Relaxed structures: PdSn4 with Au on 1 of 4 Pd sites and Pb on 2 of 16 Sn sites

The cell and atoms relaxed within their starting symmetry. The learned potential PET-MAD chose the sites of any additives.

The crystal (AuPb2Pd3Sn14), relaxed in r2SCAN:
20
Lattice="6.7257 0.003 0.0143 3.2403 8.651 -0.0274 3.2542 -1.1453 8.5874" pbc="T T T"
Sn 5.938 1.97 0.52
Sn 8.307 7.686 0.516
Pb 5.153 7.899 0.776
Sn 7.558 4.746 1.973
Au 8.281 2.005 2.155
Pd 9.925 6.147 2.178
Sn 3.991 3.497 2.301
Sn 6.712 0 3.418
Pb 3.601 0.384 3.732
Sn 5.498 6.072 3.782
Sn 8.133 2.791 4.919
Sn 9.199 5.657 4.871
Sn 5.099 3.097 5.214
Sn 7.651 -0.271 6.289
Pd 9.959 1.354 6.48
Pd 11.543 5.615 6.466
Sn 7.134 7.235 6.491
Sn 9.733 3.865 7.684
Sn 5.572 1.232 7.965
Sn 6.664 4.114 8.041
